Relaxed structures: Ti2AlO

In Ti2AlO, every Ti atom was replaced by V, Zr or Hf. Each began in the structure of Ti2AlO, and the atoms and the lattice relaxed within its symmetry.

V2AlO (P63/mmc), relaxed in PBEsol:
{"group": "P6_3/mmc", "cell": {"a": 2.706, "c": 14.072}, "sites": [["Al", "2c", "1/3", "2/3", 0.25], ["O", "2a", 0, 0, 0], ["V", "4f", "1/3", "2/3", 0.5964]]}

Hf2AlO (P63/mmc), held on the lattice of Ti2AlO, relaxed in r2SCAN:
{"group": "P6_3/mmc", "cell": {"a": 2.893, "c": 14.128}, "sites": [["Al", "2c", "1/3", "2/3", 0.25], ["Hf", "4f", "1/3", "2/3", 0.6007], ["O", "2a", 0, 0, 0]]}

Hf2AlO (P63/mmc), held on the lattice of Ti2AlO, relaxed in PBEsol:
{"group": "P6_3/mmc", "cell": {"a": 2.903, "c": 13.853}, "sites": [["Al", "2c", "1/3", "2/3", 0.25], ["Hf", "4f", "1/3", "2/3", 0.5996], ["O", "2a", 0, 0, 0]]}
